Relaxed crystal structures

ZnPt(CN)6 (Fm-3m), relaxed in r2SCAN:
{"group": "Fm-3m", "cell": {"a": 10.57}, "sites": [["Zn", "4a", 0, 0, 0], ["Pt", "4b", 0.5, 0.5, 0.5], ["C", "24e", 0.3099, 0, 0], ["N", "24e", 0.201, 0, 0]]}

Pt(CN)2 (Cmmm), relaxed in r2SCAN:
{"group": "Cmmm", "cell": {"a": 7.172, "b": 6.98, "c": 7.167}, "sites": [["Pt", "2a", 0, 0, 0], ["Pt", "2c", 0.5, 0, 0.5], ["C", "8o", 0.1942, 0, 0.1943], ["N", "8o", 0.3083, 0, 0.3081]]}

Tl2Pt(CN)4 (P-1), relaxed in r2SCAN:
{"group": "P-1", "cell": {"a": 4.064, "b": 8.058, "c": 9.134, "alpha": 64.56, "beta": 99.08, "gamma": 73.97}, "sites": [["Pt", "1a", 0, 0, 0], ["Tl", "2i", 0.8923, 0.7229, 0.5232], ["C", "2i", 0.083, 0.0538, 0.1912], ["N", "2i", 0.143, 0.071, 0.3117], ["C", "2i", 0.2442, 0.7117, 0.1674], ["N", "2i", 0.3875, 0.5433, 0.2698]]}

Tl2Pt(CN)4 (P-1), relaxed in r2SCAN:
{"group": "P-1", "cell": {"a": 5.855, "b": 7.663, "c": 6.921, "alpha": 59.34, "beta": 120.54, "gamma": 86.22}, "sites": [["Pt", "1a", 0, 0, 0], ["Tl", "2i", 0.1174, 0.7019, 0.6196], ["C", "2i", 0.1857, 0.1835, 0.0888], ["N", "2i", 0.2917, 0.2948, 0.1339], ["C", "2i", 0.3899, 0.779, 0.1961], ["N", "2i", 0.6208, 0.6507, 0.3127]]}

CaPt(CN)2 (P-3m1), relaxed in r2SCAN:
{"group": "P-3m1", "cell": {"a": 3.395, "c": 7.471}, "sites": [["Ca", "1a", 0, 0, 0], ["Pt", "1b", 0, 0, 0.5], ["C", "2d", "1/3", "2/3", 0.3457], ["N", "2d", "1/3", "2/3", 0.1811]]}

CaPt(CN)2 (R-3m), relaxed in r2SCAN:
{"group": "R-3m", "cell": {"a": 3.654, "c": 25.827}, "sites": [["Pt", "3a", 0, 0, 0], ["Ca", "3b", 0, 0, 0.5], ["C", "6c", 0, 0, 0.0735], ["N", "6c", 0, 0, 0.1199]]}

SrPt(CN)2 (R-3m), relaxed in r2SCAN:
{"group": "R-3m", "cell": {"a": 4.165, "c": 25.011}, "sites": [["Pt", "3a", 0, 0, 0], ["Sr", "3b", 0, 0, 0.5], ["C", "6c", 0, 0, 0.0759], ["N", "6c", 0, 0, 0.1235]]}

MgPt(CN)2 (I4/mmm), relaxed in r2SCAN:
{"group": "I4/mmm", "cell": {"a": 4.34, "c": 10.17}, "sites": [["Pt", "2a", 0, 0, 0], ["Mg", "2b", 0, 0, 0.5], ["C", "4e", 0, 0, 0.1911], ["N", "4e", 0, 0, 0.3053]]}

MgPt(CN)2 (Immm), relaxed in r2SCAN:
{"group": "Immm", "cell": {"a": 3.003, "b": 5.942, "c": 9.139}, "sites": [["Pt", "2a", 0, 0, 0], ["Mg", "2d", 0.5, 0, 0.5], ["C", "4i", 0, 0, 0.2101], ["N", "4i", 0, 0, 0.3391]]}

MgPt(CN)2 (C2/c), relaxed in PBEsol:
{"group": "C2/c", "cell": {"a": 9.53, "b": 6.375, "c": 5.771, "beta": 107.55}, "sites": [["Mg", "4e", 0, 0.0938, 0.25], ["Pt", "4e", 0, 0.506, 0.25], ["C", "8f", 0.2108, 0.4978, 0.8555], ["N", "8f", 0.1588, 0.0002, 0.5793]]}

CaPt(CN)2 (Immm), relaxed in r2SCAN:
{"group": "Immm", "cell": {"a": 3.625, "b": 5.96, "c": 9.455}, "sites": [["Pt", "2a", 0, 0, 0], ["Ca", "2d", 0.5, 0, 0.5], ["C", "4i", 0, 0, 0.2043], ["N", "4i", 0, 0, 0.3286]]}

CaPt(CN)2 (C2/m), relaxed in PBEsol:
{"group": "C2/m", "cell": {"a": 6.903, "b": 9.337, "c": 6.977, "beta": 116.32}, "sites": [["Ca", "2a", 0, 0, 0], ["Ca", "2d", 0, 0.5, 0.5], ["Pt", "4i", 0.1951, 0, 0.6989], ["C", "8j", 0.2211, 0.2049, 0.7278], ["N", "8j", 0.2443, 0.33, 0.7543]]}

CaPt(CN)2 (C2/m), relaxed in r2SCAN:
{"group": "C2/m", "cell": {"a": 6.964, "b": 9.366, "c": 7.021, "beta": 116.19}, "sites": [["Ca", "2a", 0, 0, 0], ["Ca", "2d", 0, 0.5, 0.5], ["Pt", "4i", 0.1991, 0, 0.7025], ["C", "8j", 0.223, 0.2052, 0.7294], ["N", "8j", 0.2443, 0.3294, 0.7544]]}

CaPt(CN)2 (Cmcm), relaxed in PBEsol:
{"group": "Cmcm", "cell": {"a": 9.329, "b": 7.297, "c": 5.916}, "sites": [["Ca", "4c", 0, 0.3561, 0.25], ["Pt", "4a", 0, 0, 0], ["C", "8e", 0.2063, 0, 0], ["N", "8e", 0.3331, 0, 0]]}
